Relaxed surfaces of SiTi3Ru4 (P4/mmm)

Miller indices refer to the conventional cell with roughly a = 4.3 Å, c = 6.1 Å. A slab's termination, or an adsorbate's site, needn't be the most stable one. Unless it was free, the lattice is the bulk crystal's, which may come from another functional.

A (112) slab (20 Ru, 5 Si and 15 Ti atoms), relaxed in r2SCAN:
40
Lattice="6.0517 0 0 0 8.5581 0 0 0 23.2824" pbc="T T F"
Ti 3.026 2.125 7.293
Ti 0 2.213 7.32
Ti 0 6.347 7.371
Si 3.026 6.413 7.441
Ru 1.569 4.271 7.499
Ru 4.482 4.271 7.499
Ru 1.554 8.544 7.471
Ru 4.498 8.544 7.471
Ti 0 0.006 9.442
Ti 3.026 0.003 9.477
Ru 1.502 2.148 9.503
Ru 4.549 2.148 9.503
Si 0 4.259 9.499
Ti 3.026 4.261 9.496
Ru 1.498 6.394 9.52
Ru 4.554 6.394 9.52
Ti 0 2.139 11.641
Si 3.026 2.139 11.641
Ru 1.509 4.253 11.628
Ru 4.543 4.253 11.628
Ti 0 6.418 11.641
Ti 3.026 6.418 11.641
Ru 1.509 0.025 11.654
Ru 4.543 0.025 11.654
Si 0 0.019 13.783
Ti 3.026 0.017 13.786
Ru 1.502 2.13 13.78
Ru 4.549 2.13 13.78
Ti 0 4.272 13.84
Ti 3.026 4.275 13.805
Ru 1.498 6.443 13.762
Ru 4.554 6.443 13.762
Ru 1.569 0.007 15.783
Ru 4.482 0.007 15.783
Ru 1.554 4.292 15.811
Ru 4.498 4.292 15.811
Si 3.026 6.423 15.841
Ti 0 6.489 15.912
Ti 0 2.065 15.962
Ti 3.026 2.153 15.989

A (312) slab (36 Ru, 9 Si and 27 Ti atoms), relaxed in r2SCAN:
72
Lattice="8.5581 0 0 -0.0007 10.4816 0 0 0 24.5964" pbc="T T F"
Ti 2.117 3.447 7.407
Ti 6.291 8.555 7.407
Ru 6.447 0.975 7.549
Ti 2.24 8.67 7.497
Ru 2.122 0.958 7.577
Si 6.427 3.466 7.567
Ru 6.348 5.989 7.594
Ru 2.241 6.138 7.573
Ti 0.001 6.946 8.446
Ti 4.285 1.736 8.483
Ti 8.555 1.73 8.521
Ru 0.011 9.493 8.534
Ru 0.011 4.296 8.611
Ru 4.261 4.306 8.606
Si 4.311 6.945 8.622
Ru 4.288 9.535 8.614
Ti 6.43 0.023 9.763
Ti 2.124 5.251 9.813
Ru 2.167 7.893 9.846
Ru 6.406 7.86 9.825
Si 2.138 0.03 9.858
Ru 2.119 2.629 9.865
Ru 6.444 2.639 9.898
Ti 6.441 5.248 9.851
Ru 0.016 0.891 11.046
Ti 4.272 3.5 11.042
Ti 8.551 8.745 11.005
Ru 4.264 0.875 11.054
Si 0.011 3.499 11.068
Ru 4.296 6.142 11.081
Ru 8.55 6.116 11.059
Ti 4.291 8.752 11.057
Ti 2.14 1.747 12.298
Ti 6.419 1.747 12.298
Ru 2.124 4.357 12.325
Ru 6.434 4.383 12.318
Ti 2.139 6.988 12.298
Si 6.418 6.988 12.298
Ru 2.154 9.619 12.272
Ru 6.403 9.593 12.279
Ru 0.015 2.619 13.543
Ti 8.546 5.224 13.539
Ru 8.541 7.834 13.515
Ru 4.287 7.86 13.537
Si 4.267 10.477 13.528
Ru 4.263 2.603 13.55
Ti 4.286 5.231 13.592
Ti 0.007 10.476 13.554
Ru 2.161 0.865 14.731
Ru 6.393 0.855 14.698
Si 2.141 3.464 14.739
Ti 6.396 8.728 14.745
Ti 6.407 3.471 14.834
Ru 2.112 6.083 14.751
Ru 6.431 6.116 14.771
Ti 2.155 8.725 14.783
Ru 8.549 4.441 15.982
Si 8.525 7.031 15.974
Ru 0.017 9.67 15.991
Ru 4.268 9.679 15.985
Ti 4.282 1.765 16.075
Ti 8.552 1.758 16.114
Ru 4.268 4.483 16.062
Ti 4.278 7.03 16.15
Si 6.411 0.029 17.029
Ru 2.157 2.537 17.019
Ru 6.391 2.519 17.047
Ru 2.037 7.838 17.023
Ru 6.489 7.987 17.002
Ti 2.039 5.306 17.099
Ti 2.163 0.047 17.189
Ti 6.545 5.421 17.189

A (100) slab (12 Ru, 3 Si and 9 Ti atoms), relaxed in r2SCAN with the first 8 atoms held:
24
Lattice="4.2792 0 0 0 6.0512 0 0 0 25.398" pbc="T T F"
Si 0 0 11.629
Ru 2.14 1.496 11.629
Ti 0 3.026 11.629
Ru 2.14 4.556 11.629
Ti 2.14 0 13.769
Ru 0 1.496 13.769
Ti 2.14 3.026 13.769
Ru 0 4.556 13.769
Ti 0 3.026 7.265
Si 0 0 7.412
Ru 2.14 1.446 7.474
Ru 2.14 4.605 7.474
Ti 2.14 3.026 9.416
Ti 2.14 0 9.477
Ru 0 1.516 9.502
Ru 0 4.535 9.502
Si 0 0 15.883
Ru 2.14 1.499 15.891
Ti 0 3.026 15.947
Ru 2.14 4.552 15.891
Ru 0 1.508 17.905
Ru 0 4.543 17.905
Ti 2.14 0 17.979
Ti 2.14 3.026 18.119

A (102) slab (20 Ru, 5 Si and 15 Ti atoms), relaxed in r2SCAN with the first 16 atoms held:
40
Lattice="4.2792 0 0 0 10.4816 0 0 0 25.8453" pbc="T T F"
Ru 0 0.883 11.084
Si 0 3.493 11.07
Ru 0 6.104 11.056
Ti 0 8.734 11.07
Ti 2.14 1.746 12.305
Ru 2.14 4.357 12.291
Ti 2.14 6.987 12.305
Ru 2.14 9.618 12.319
Si 0 -0.001 13.54
Ru 0 2.61 13.526
Ti 0 5.24 13.54
Ru 0 7.871 13.554
Ru 2.14 0.863 14.761
Ti 2.14 3.493 14.775
Ru 2.14 6.124 14.79
Ti 2.14 8.734 14.775
Ti 2.14 3.467 7.392
Ru 2.14 0.935 7.543
Ti 2.14 8.476 7.464
Ru 2.14 6.057 7.6
Ti 0 1.724 8.529
Ru 0 4.321 8.599
Si 0 6.92 8.579
Ru 0 9.448 8.58
Ti 2.14 0.009 9.762
Ti 2.14 5.223 9.843
Ru 2.14 2.647 9.863
Ru 2.14 7.839 9.858
Ru 0 4.396 15.944
Ti 0 1.726 16.021
Si 0 6.965 15.982
Ru 0 9.577 15.998
Ru 2.14 2.704 17.217
Ru 2.14 7.934 17.214
Ti 2.14 0.046 17.351
Ti 2.14 5.256 17.362
Ru 0 6.023 18.246
Ru 0 0.955 18.281
Si 0 3.535 18.261
Ti 0 8.697 18.357

A (212) slab (28 Ru, 7 Si and 21 Ti atoms), relaxed in r2SCAN with the first 24 atoms held:
56
Lattice="7.4114 0 0 -2.4707 9.2441 0 0 0 25.2312" pbc="T T F"
Ti 3.705 0 10.594
Ru 4.926 2.307 10.585
Ti -1.236 4.622 10.594
Ru 0.013 6.937 10.603
Ru 1.249 0.334 11.412
Si 2.47 2.641 11.403
Ru 3.691 4.948 11.393
Ti 4.94 7.263 11.403
Ti 6.176 0.66 12.211
Ru 0.013 2.975 12.22
Ti 1.235 5.282 12.211
Ru 2.456 7.589 12.202
Ru 3.691 0.987 13.011
Ti 4.94 3.301 13.02
Ru -1.222 5.616 13.029
Si -0.001 7.923 13.02
Ti 1.235 1.32 13.829
Ru 2.456 3.628 13.819
Ti 3.705 5.942 13.829
Ru 4.954 8.257 13.838
Ru 6.19 1.654 14.647
Si -0.001 3.962 14.637
Ru 1.22 6.269 14.628
Ti 2.47 8.584 14.637
Ti 1.284 3.32 7.432
Ti 3.613 8.001 7.534
Ru -0.159 0.991 7.562
Ru 2.35 5.537 7.581
Ti 0.018 6 8.124
Si 4.912 1.381 8.265
Ru 6.259 3.621 8.276
Ru 1.262 8.337 8.314
Ti 3.749 3.968 8.866
Ti -1.24 8.616 8.873
Ru 2.512 1.695 8.975
Ru 4.915 6.351 8.967
Ti 0.016 1.98 9.783
Ru 1.263 4.297 9.831
Si 2.444 6.603 9.824
Ru 3.685 8.91 9.837
Ru 4.966 4.261 15.375
Ti -1.214 6.582 15.428
Ru -0.032 8.911 15.417
Ti 3.709 1.971 15.508
Ru 1.222 2.246 16.215
Ru 3.697 6.902 16.247
Si 4.887 9.23 16.255
Ti 2.471 4.61 16.373
Ru -0.038 4.956 16.917
Ru 4.854 0.226 16.96
Ti 6.21 2.662 17.07
Ti 1.218 7.238 17.131
Ru -1.264 7.532 17.609
Ru 3.866 3.033 17.675
Si 4.988 5.237 17.657
Ti 2.258 0.562 17.769

A (214) slab (36 Ru, 9 Si and 27 Ti atoms), relaxed in r2SCAN with the first 32 atoms held:
72
Lattice="9.5686 0 0 3.8274 9.7578 0 0 0 24.8147" pbc="T T F"
Ti 1.914 1.126 10.33
Ru 2.871 3.576 10.317
Si 3.827 6.005 10.33
Ru 4.784 8.434 10.344
Ti 4.784 1.877 10.924
Ru 5.741 4.327 10.91
Ti 6.698 6.756 10.924
Ru 7.655 9.185 10.937
Ru 6.698 0.177 11.531
Ti 7.655 2.628 11.517
Ru 8.612 5.078 11.504
Si 9.569 7.506 11.517
Ru 9.569 0.928 12.124
Ti 10.525 3.378 12.111
Ru 11.482 5.828 12.097
Ti 12.439 8.257 12.111
Ru 2.871 1.679 12.718
Ti 3.827 4.129 12.704
Ru 4.784 6.579 12.691
Si 5.741 9.008 12.704
Ti 4.784 0.001 13.297
Ru 5.741 2.429 13.311
Ti 6.698 4.879 13.297
Ru 7.655 7.33 13.284
Si 7.655 0.751 13.891
Ru 8.612 3.18 13.904
Ti 9.569 5.63 13.891
Ru 10.525 8.08 13.877
Ti 0.957 1.502 14.484
Ru 1.914 3.931 14.498
Ti 2.871 6.381 14.484
Ru 3.827 8.831 14.471
Ti 10.49 7.164 7.41
Ti 8.669 2.474 7.511
Ru 11.521 9.409 7.531
Ru 9.645 4.695 7.613
Ti 3.848 7.831 7.939
Si 1.929 3.045 8.03
Ru 0.995 0.659 8.088
Ru 2.809 5.469 8.095
Ti 4.801 3.803 8.514
Ti 6.745 8.631 8.492
Ru 3.787 1.371 8.652
Ru 5.763 6.249 8.689
Ru 6.738 2.166 9.133
Si 7.627 4.57 9.128
Ti 9.579 9.42 9.08
Ru 8.621 6.968 9.159
Ti 8.624 0.37 9.676
Ru 9.56 2.853 9.782
Ti 10.536 5.276 9.759
Ru 11.49 7.681 9.776
Si 3.828 2.248 15.05
Ru 4.757 4.65 15.011
Ti 5.735 7.145 15.081
Ru 6.705 9.584 15.051
Ru 5.695 0.547 15.631
Ru 7.665 5.367 15.679
Ti 6.753 2.98 15.824
Ti 8.594 7.841 15.755
Ru 8.694 1.287 16.148
Ru 10.465 6.128 16.144
Si 9.559 3.721 16.209
Ti 11.434 8.693 16.286
Ru 1.892 1.986 16.704
Ru 3.807 6.951 16.711
Ti 2.829 4.43 16.836
Ti 4.766 9.339 16.926
Ru 4.732 2.979 17.234
Si 5.659 5.28 17.217
Ti 3.806 0.459 17.318
Ru 6.616 7.722 17.262

A (211) slab (48 Ru, 12 Si and 36 Ti atoms), relaxed in r2SCAN:
96
Lattice="8.5581 0 0 -4.2801 14.1921 0 0 0 25.6479" pbc="T T F"
Ti 4.267 0.106 7.45
Si 0.005 0.074 7.651
Ru -0.07 2.491 8.025
Ru -2.082 9.722 8.015
Ru 2.084 9.686 8.028
Ru 4.389 2.565 8.051
Ti -0.106 5.055 8.299
Ti -2.124 12.116 8.292
Ti 2.12 12.088 8.272
Ti 4.344 5.152 8.372
Ru 2.165 0.519 8.699
Ru 6.38 0.519 8.665
Ru 4.26 7.683 8.853
Ru 0.026 7.784 8.893
Ti 2.155 3.216 8.982
Ti 4.285 10.247 9.071
Si 6.459 3.184 9.186
Si 0.001 10.336 9.25
Ru 2.141 5.751 9.595
Ru 4.295 12.836 9.605
Ru -0.012 12.865 9.58
Ru 6.427 5.754 9.652
Ti -2.16 8.34 10.031
Ti 0.022 1.314 10.094
Ti 4.267 1.331 10.09
Ti 2.172 8.352 10.083
Ru -0.012 3.885 10.542
Ru 4.298 3.918 10.563
Ru -2.125 10.991 10.562
Ru 2.13 10.967 10.568
Ti 0.012 6.497 10.971
Si 4.271 6.465 11.028
Si -2.138 13.556 10.993
Ti 2.137 13.568 10.981
Ru 2.128 1.933 11.441
Ru 6.438 1.964 11.455
Ru 4.271 9.034 11.478
Ru 0.019 9.073 11.496
Ti 2.132 4.525 11.848
Ti 6.425 4.529 11.891
Ti 0.004 11.613 11.926
Ti 4.276 11.597 11.901
Ru 0.011 0.002 12.362
Ru 2.152 7.112 12.379
Ru 6.405 7.089 12.379
Ru -0.013 14.177 12.367
Si 0.004 2.583 12.816
Ti 4.272 2.604 12.842
Ti -2.133 9.653 12.806
Si 2.135 9.674 12.832
Ru -0.013 5.145 13.269
Ru 4.292 5.168 13.269
Ru -2.128 12.273 13.281
Ru 2.128 12.255 13.286
Ti 2.135 0.644 13.722
Ti 6.421 0.661 13.747
Ti 0.007 7.732 13.8
Ti 4.272 7.728 13.757
Ru 2.12 3.184 14.152
Ru 6.426 3.224 14.17
Ru 0.011 10.324 14.207
Ru 4.259 10.293 14.193
Si 6.426 5.792 14.619
Ti 2.127 5.76 14.676
Si -0.003 12.893 14.655
Ti 4.28 12.882 14.667
Ru 0.009 1.29 15.08
Ru 4.264 1.266 15.086
Ru -2.159 8.339 15.085
Ru 2.151 8.372 15.106
Ti -0.033 3.905 15.565
Ti 4.299 3.917 15.617
Ti -2.128 10.926 15.557
Ti 2.118 10.943 15.554
Ru 4.271 6.503 15.996
Ru 2.122 13.613 16.043
Ru -0.002 6.506 16.053
Ru -2.129 13.584 16.067
Si 2.138 1.921 16.397
Si 4.238 9.073 16.462
Ti 6.412 2.011 16.577
Ti -0.016 9.042 16.666
Ru 2.113 4.473 16.755
Ru 6.437 4.574 16.795
Ru -0.026 11.738 16.949
Ru 4.317 11.738 16.983
Ti 6.353 7.106 17.276
Ti 2.245 7.202 17.349
Ti 4.263 0.142 17.356
Ti 0.019 0.169 17.376
Ru 4.221 2.535 17.633
Ru 0.055 2.571 17.62
Ru -2.25 9.692 17.597
Ru 2.209 9.766 17.623
Si 2.134 12.184 17.996
Ti -2.128 12.151 18.198

A (103) slab (24 Ru, 6 Si and 18 Ti atoms), relaxed in r2SCAN with the first 18 atoms held:
48
Lattice="4.2792 0 0 0 14.1923 0 0 0 25.6784" pbc="T T F"
Ru 0 0.007 11.03
Ru 2.14 7.089 10.999
Si 0 2.58 11.471
Ti 2.14 9.676 11.471
Ru 0 5.153 11.911
Ru 2.14 12.264 11.943
Ti 2.14 0.645 12.383
Ti 0 7.741 12.383
Ru 2.14 3.218 12.824
Ru 0 10.329 12.855
Ti 2.14 5.806 13.295
Si 0 12.902 13.295
Ru 0 1.282 13.736
Ru 2.14 8.393 13.767
Ti 0 3.87 14.208
Ti 2.14 10.966 14.208
Ru 2.14 13.539 14.648
Ru 0 6.458 14.679
Ru 2.14 0.779 7.544
Ti 2.14 3.179 7.849
Si 0 10.339 8.119
Ru 0 12.748 8.414
Ru 2.14 5.714 8.503
Ti 0 1.277 8.683
Ti 2.14 8.22 8.715
Ru 0 3.823 9.188
Ru 2.14 10.826 9.183
Ti 2.14 13.512 9.548
Si 0 6.39 9.615
Ru 2.14 1.946 10.14
Ru 0 8.93 10.071
Ti 2.14 4.504 10.554
Ti 0 11.642 10.558
Si 0 9.001 15.089
Ti 2.14 1.92 15.151
Ru 0 11.606 15.538
Ru 2.14 4.544 15.594
Ti 0 0.024 16.084
Ti 2.14 7.094 16.194
Ru 2.14 9.754 16.458
Ru 0 2.756 16.557
Si 0 5.229 16.834
Ti 2.14 12.3 17.021
Ru 0 7.7 17.205
Ru 2.14 0.902 17.313
Ti 0 10.331 17.706
Ti 2.14 3.326 17.785
Ru 0 12.845 18.108

A (211) slab (24 Ru, 6 Si and 18 Ti atoms), relaxed in r2SCAN with the first 18 atoms held:
48
Lattice="7.4114 0 0 -2.47 8.1939 0 0 0 25.6479" pbc="T T F"
Ti 6.176 1.862 10.999
Ti 4.941 5.959 10.999
Ru 3.72 1.109 11.461
Ru 2.456 5.223 11.45
Ti 1.235 0.373 11.912
Si 0 4.47 11.912
Ru 4.955 3.716 12.373
Ru 3.692 7.83 12.363
Ti 2.47 2.98 12.824
Ti 1.235 7.077 12.824
Ru -0.014 2.243 13.275
Ru -1.221 6.323 13.285
Si 4.941 1.49 13.736
Ti 3.706 5.587 13.736
Ru 2.484 0.737 14.198
Ru 1.221 4.851 14.187
Ti 0 0 14.649
Ti -1.235 4.097 14.649
Ti 3.674 7.911 7.617
Ru 2.355 3.003 8.004
Ru 1.184 7.068 8.019
Ti -1.249 6.219 8.281
Si 0.042 2.287 8.442
Ru 5.093 1.506 8.804
Ru 3.77 5.762 8.761
Ti 2.49 0.754 9.037
Ti 1.274 4.866 9.093
Ru -1.172 4.108 9.637
Ru 0.034 0.021 9.657
Ti 3.692 3.367 9.992
Si 2.437 7.464 10.134
Ru 1.232 2.616 10.594
Ru -0.003 6.699 10.573
Ru 3.712 3.321 15.06
Ru 2.45 7.472 15.077
Si -0.033 6.716 15.515
Ti 1.252 2.606 15.599
Ru 6.109 1.835 16.008
Ru 4.894 5.952 16.021
Ti 3.683 1.094 16.61
Ti 2.4 5.214 16.564
Ru 1.049 0.402 16.918
Ru -0.198 4.405 16.86
Si 4.844 3.753 17.227
Ti 3.685 7.718 17.365
Ru 1.205 7.058 17.594
Ru 2.512 3.006 17.655
Ti -0.199 2.281 18.123

A (114) slab (32 Ru, 8 Si and 24 Ti atoms), relaxed in r2SCAN:
64
Lattice="6.0517 0 0 0 13.5318 0 0 0 25.5558" pbc="T T F"
Ru 1.499 13.018 7.549
Ru 4.553 13.018 7.549
Ti 3.026 1.379 7.996
Ti 0 1.427 8.071
Ti 3.026 8.121 8.093
Si 0 8.206 8.243
Ru 1.516 10.019 8.749
Ru 4.536 10.019 8.749
Ru 1.562 3.329 8.874
Ru 4.489 3.329 8.874
Ti 0 5.346 9.255
Ti 0 12.184 9.308
Ti 3.026 12.206 9.333
Si 3.026 5.314 9.459
Ru 1.529 7.368 10.02
Ru 4.523 7.368 10.02
Ru 1.509 0.679 10.126
Ru 4.543 0.679 10.126
Ti 0 9.501 10.73
Ti 3.026 9.499 10.72
Si 0 2.706 10.765
Ti 3.026 2.678 10.761
Ru 1.498 4.743 11.418
Ru 4.554 4.743 11.418
Ru 1.516 11.518 11.442
Ru 4.536 11.518 11.442
Si 3.026 0 12.124
Ti 0 6.769 12.088
Ti 3.026 6.758 12.096
Ti 0 13.522 12.098
Ru 1.507 2.028 12.785
Ru 4.545 2.028 12.785
Ru 1.519 8.796 12.771
Ru 4.533 8.796 12.771
Si 0 10.824 13.431
Ti 0 4.066 13.46
Ti 3.026 4.055 13.468
Ti 3.026 10.834 13.458
Ru 1.528 6.082 14.138
Ru 4.523 6.082 14.138
Ru 1.51 12.838 14.114
Ru 4.542 12.838 14.114
Ti 0 1.325 14.836
Ti 3.026 1.324 14.826
Ti 0 8.147 14.795
Si 3.026 8.118 14.791
Ru 1.517 10.146 15.43
Ru 4.534 10.146 15.43
Ru 1.497 3.456 15.536
Ru 4.555 3.456 15.536
Si 0 5.51 16.097
Ti 0 12.15 16.223
Ti 3.026 12.173 16.247
Ti 3.026 5.478 16.3
Ru 1.464 7.495 16.682
Ru 4.588 7.495 16.682
Ru 1.51 0.806 16.807
Ru 4.542 0.806 16.807
Si 3.026 2.618 17.312
Ti 0 2.703 17.463
Ti 3.026 9.398 17.484
Ti 0 9.446 17.56
Ru 1.527 11.338 18.006
Ru 4.525 11.338 18.006

A (321) slab (36 Ru, 9 Si and 27 Ti atoms), relaxed in r2SCAN with the first 26 atoms held:
72
Lattice="8.5581 0 0 -2.1404 11.1173 0 0 0 25.1752" pbc="T T F"
Ru 0.012 8.247 10.837
Ru 4.266 8.223 10.844
Si 0 1.647 11.132
Ti 4.279 1.647 11.132
Ru 2.151 6.188 11.42
Ru 6.406 6.165 11.426
Ti -0.001 10.706 11.714
Ti 4.278 10.706 11.714
Ru -0.012 4.106 12.009
Ru 4.291 4.129 12.002
Si 2.139 8.647 12.296
Ti 6.418 8.647 12.296
Ru 2.127 2.047 12.591
Ru 6.431 2.071 12.584
Ti 0 6.588 12.879
Ti 4.279 6.588 12.879
Ru 0.012 0.012 13.167
Ru 2.127 11.106 13.173
Ti 2.139 4.529 13.461
Si 6.418 4.529 13.461
Ru 0.012 9.07 13.749
Ru 4.266 9.047 13.756
Ti 0 2.471 14.043
Ti 4.279 2.471 14.043
Ru 2.151 7.012 14.331
Ru 6.406 6.988 14.338
Ru 2.105 9.494 7.577
Ti 2.167 3.08 7.687
Si 6.398 2.915 7.939
Ru 4.291 7.342 8.14
Ru 0.039 7.48 8.118
Ti 4.256 0.664 8.174
Ti 0.024 0.825 8.335
Ru 2.218 5.186 8.603
Ru 6.36 5.225 8.647
Ti 4.223 9.756 8.724
Si 0.02 9.844 8.903
Ru 0.02 3.166 9.061
Ru 4.273 3.217 9.075
Ti 6.419 7.82 9.233
Ti 2.143 7.767 9.377
Ru 2.143 1.193 9.601
Ru 6.436 1.168 9.629
Ti -0.032 5.765 9.837
Si 4.305 5.704 9.986
Ru 6.435 10.302 10.208
Ru 2.136 10.283 10.273
Ti 2.129 3.73 10.544
Ti 6.425 3.725 10.556
Si 2.155 0.411 14.59
Ti 6.408 0.382 14.624
Ru -0.01 4.947 14.936
Ru 4.302 4.946 14.904
Ti 2.117 9.504 15.283
Ti 6.439 9.49 15.263
Ru 2.154 2.892 15.53
Ru 6.411 2.906 15.534
Si 4.271 7.424 15.713
Ti 0 7.448 15.893
Ru 0.006 0.888 16.069
Ru 4.272 0.922 16.142
Ti 2.111 5.431 16.49
Ti 6.418 5.428 16.465
Ru -0.017 10.007 16.585
Ru 4.302 10.002 16.567
Si -0.002 3.247 16.729
Ti 4.272 3.415 16.955
Ru 2.175 7.863 17.039
Ru 6.37 7.874 17.033
Ti 2.116 1.125 17.376
Ti 6.465 1.162 17.458
Ru 4.288 5.761 17.573

A (210) slab (24 Ru, 6 Si and 18 Ti atoms), relaxed in r2SCAN with the first 16 atoms held:
48
Lattice="6.0512 0 0 0 9.5686 0 0 0 25.2255" pbc="T T F"
Ti 0 0.957 11.177
Ti 3.026 0.957 11.177
Ru 1.496 5.741 11.177
Ru 4.556 5.741 11.177
Si 0 3.827 12.134
Ti 3.026 3.827 12.134
Ru 1.496 8.612 12.134
Ru 4.556 8.612 12.134
Ru 1.496 1.914 13.091
Ru 4.556 1.914 13.091
Ti 0 6.698 13.091
Ti 3.026 6.698 13.091
Si 0 0 14.048
Ti 3.026 0 14.048
Ru 1.496 4.784 14.048
Ru 4.556 4.784 14.048
Ti 3.026 8.385 7.42
Ti 0 8.535 7.482
Ru 1.445 3.778 7.574
Ru 4.606 3.778 7.574
Ti 3.026 1.977 8.203
Ru 1.487 6.836 8.313
Ru 4.564 6.836 8.313
Si 0 1.935 8.425
Ti 3.026 4.787 9.141
Ru 1.499 0.038 9.23
Ru 4.552 0.038 9.23
Ti 0 4.795 9.257
Ru 1.507 2.861 10.25
Ru 4.544 2.861 10.25
Ti 3.026 7.626 10.227
Si 0 7.66 10.239
Ti 0 2.86 15.01
Ti 3.026 2.886 15.015
Ru 1.493 7.682 14.984
Ru 4.559 7.682 14.984
Si 0 5.728 15.893
Ru 1.52 0.929 16.001
Ru 4.532 0.929 16.001
Ti 3.026 5.729 16.023
Ru 1.475 3.749 16.871
Ru 4.576 3.749 16.871
Ti 0 8.53 16.999
Ti 3.026 8.497 17.002
Si 0 1.993 17.635
Ru 1.472 6.695 17.628
Ru 4.579 6.695 17.628
Ti 3.026 2.061 17.817
